Relaxed surfaces of GaRuV3Mn3 (R-3m)

Miller indices refer to the conventional cell with roughly a = 8.5 Å, c = 5.2 Å. A slab's termination, or an adsorbate's site, needn't be the most stable one. Unless it was free, the lattice is the bulk crystal's, which may come from another functional.

A (10-11) slab (3 Ga, 9 Mn, 3 Ru and 9 V atoms, net moment 9.9 μB), relaxed in r2SCAN with the first 8 atoms held:
24
Lattice="5.1964 0 0 -1.7397 4.8965 0 0 0 25.1379" pbc="T T F"
Ru 0.858 1.216 11.511
V 3.457 1.216 11.511
V -0.011 3.664 11.511
Mn 2.587 3.664 11.511
Ga 1.717 2.432 13.627
Mn 4.315 2.432 13.627
Mn 0.847 4.88 13.627
V 3.445 4.88 13.627
Mn 0.891 1.262 7.244
V 3.498 1.14 7.319
V -0.096 3.678 7.319
Ru 2.53 3.583 7.38
Ga 0.004 0.006 9.397
Mn 2.586 0.008 9.386
Mn -0.858 2.439 9.386
V 1.739 2.464 9.38
Mn 0.858 1.215 15.74
Ru 2.573 3.645 15.732
V 3.459 1.203 15.751
V -0.024 3.662 15.751
Mn 4.316 2.441 17.839
Mn 0.855 4.884 17.839
V 1.7 2.408 17.883
Ga 3.456 4.896 17.9

A (11-20) slab (3 Ga, 9 Mn, 3 Ru and 9 V atoms, net moment 10.1 μB), relaxed in r2SCAN with the first 8 atoms held:
24
Lattice="5.1736 0 0 -1.7245 4.9019 0 0 0 25.1729" pbc="T T F"
V 0 0 11.525
Mn 2.587 0 11.525
Ru -0.862 2.451 11.525
Ga 1.725 2.451 11.525
Mn 0.862 1.225 13.648
V 3.449 1.225 13.648
V 0 3.676 13.648
Mn 2.587 3.676 13.648
Ga 0 0 7.124
Mn -0.862 2.451 7.328
V 1.725 2.451 7.261
Ru 2.587 0 7.435
Mn 0.842 1.245 9.4
V 3.45 1.215 9.392
V -0.001 3.687 9.392
Mn 2.607 3.657 9.4
Ga 0 0 15.79
Ru 2.587 0 15.766
Mn -0.862 2.451 15.767
V 1.725 2.451 15.766
V 3.506 1.199 17.859
Mn 0.917 1.319 17.917
Mn 2.532 3.582 17.917
V -0.057 3.703 17.859

A (02-21) slab (4 Ga, 12 Mn, 4 Ru and 12 V atoms, net moment 14.1 μB), relaxed in r2SCAN with the first 16 atoms held:
32
Lattice="5.9937 0 0 0.0197 5.9937 0 0 0 25.0489" pbc="T T F"
V 2.987 0.01 10.277
V 5.984 0.01 10.277
Ga 2.997 3.007 10.277
V 5.994 3.007 10.277
Mn 1.489 1.513 11.775
Ru 4.485 1.513 11.775
Mn 1.498 4.51 11.775
Mn 4.495 4.51 11.775
V 2.977 0.02 13.274
Ga 5.974 0.02 13.274
V 2.987 3.017 13.274
V 5.984 3.017 13.274
Mn 1.479 1.523 14.772
Mn 4.476 1.523 14.772
Ru 1.489 4.52 14.772
Mn 4.485 4.52 14.772
Ga 5.978 0.016 7.219
V 3.102 0.044 7.311
V 5.959 2.891 7.311
V 2.999 3.004 7.409
Ru 1.494 4.514 8.696
Mn 1.481 1.501 8.766
Mn 4.493 1.505 8.769
Mn 4.508 4.517 8.766
V 2.968 0.024 16.328
V 5.969 0.025 16.281
Ga 2.959 3.044 16.331
V 5.98 3.025 16.328
Ru 4.594 1.405 17.549
Mn 1.443 4.566 17.835
Mn 1.45 1.497 17.916
Mn 4.512 4.549 17.916

A (10-10) slab (5 Ga, 15 Mn, 5 Ru and 15 V atoms, net moment 16.7 μB), relaxed in r2SCAN with the first 16 atoms held:
40
Lattice="5.1736 0 0 0 8.4903 0 0 0 25.5892" pbc="T T F"
V 0 0 10.956
Mn 2.587 0 10.956
Ga 0 4.245 10.956
Ru 2.587 4.245 10.956
V 1.725 2.123 12.182
Mn 4.311 2.123 12.182
V 1.725 6.368 12.182
Mn 4.311 6.368 12.182
Ru 0.862 0 13.407
Ga 3.449 0 13.407
Mn 0.862 4.245 13.407
V 3.449 4.245 13.407
V 0 2.123 14.633
Mn 2.587 2.123 14.633
V 0 6.368 14.633
Mn 2.587 6.368 14.633
Mn 2.784 2.182 7.347
Mn 2.784 6.309 7.347
V 0.141 1.982 7.365
V 0.141 6.508 7.365
Ga 1.8 0 8.444
Mn 4.342 4.245 8.4
Ru 4.357 0 8.461
V 1.73 4.245 8.496
Mn 0.868 2.106 9.718
V 3.479 2.145 9.749
V 3.479 6.346 9.749
Mn 0.868 6.385 9.718
Mn 4.302 0 15.829
Ga 1.74 4.245 15.838
V 1.718 0 15.853
Ru 4.32 4.245 15.862
Mn 0.819 2.127 17.081
V 3.418 2.087 17.142
Mn 0.819 6.364 17.081
V 3.418 6.403 17.142
Ru 2.354 0 18.048
V 0.027 4.245 18.249
Ga 4.986 0 18.327
Mn 2.561 4.245 18.35
